Relaxed surfaces of Ba4P2S (I-42d)

Miller indices refer to the conventional cell with roughly a = 9.7 Å, c = 9.7 Å. A slab's termination, or an adsorbate's site, needn't be the most stable one. Unless it was free, the lattice is the bulk crystal's, which may come from another functional.

A (112) slab (24 Ba, 12 P and 6 S atoms), relaxed in r2SCAN+rVV10 with the first 18 atoms held:
42
Lattice="8.3818 0 0 0 13.7038 0 0 0 27.2316" pbc="T T F"
Ba 5.206 7.628 11.439
Ba 1.015 9.502 11.439
Ba 2.462 5.15 11.846
Ba 6.653 11.98 11.846
S 8.342 6.852 12.896
S 4.151 10.278 12.896
P 5.53 0.837 13.4
P 1.339 2.589 13.4
Ba 6.614 4.202 13.4
Ba 2.423 12.928 13.4
P 4.161 6.014 14.365
P 8.352 11.115 14.365
Ba 2.32 8.576 14.899
Ba 6.511 8.554 14.899
Ba 7.987 0.776 15.385
Ba 3.796 2.65 15.385
Ba 1.051 5.128 15.793
Ba 5.242 12.001 15.793
Ba 3.873 5.303 8.121
Ba 8.064 11.827 8.121
S 1.614 3.678 9.154
S 5.805 13.452 9.154
Ba 8.188 6.34 9.342
Ba 3.997 10.79 9.342
P 2.697 7.698 9.562
P 6.888 9.432 9.562
P 5.664 4.434 10.434
P 1.473 12.696 10.434
Ba 3.759 1.61 10.559
Ba 7.95 1.816 10.559
S 2.787 0.138 16.985
S 6.978 3.288 16.985
Ba 5.361 5.98 17.33
Ba 1.17 11.15 17.33
P 8.177 7.938 17.505
P 3.986 9.192 17.505
P 2.909 4.172 18.386
P 7.1 12.958 18.386
Ba 4.989 1.579 18.693
Ba 0.799 1.847 18.693
Ba 2.148 7.168 19.177
Ba 6.339 9.962 19.177
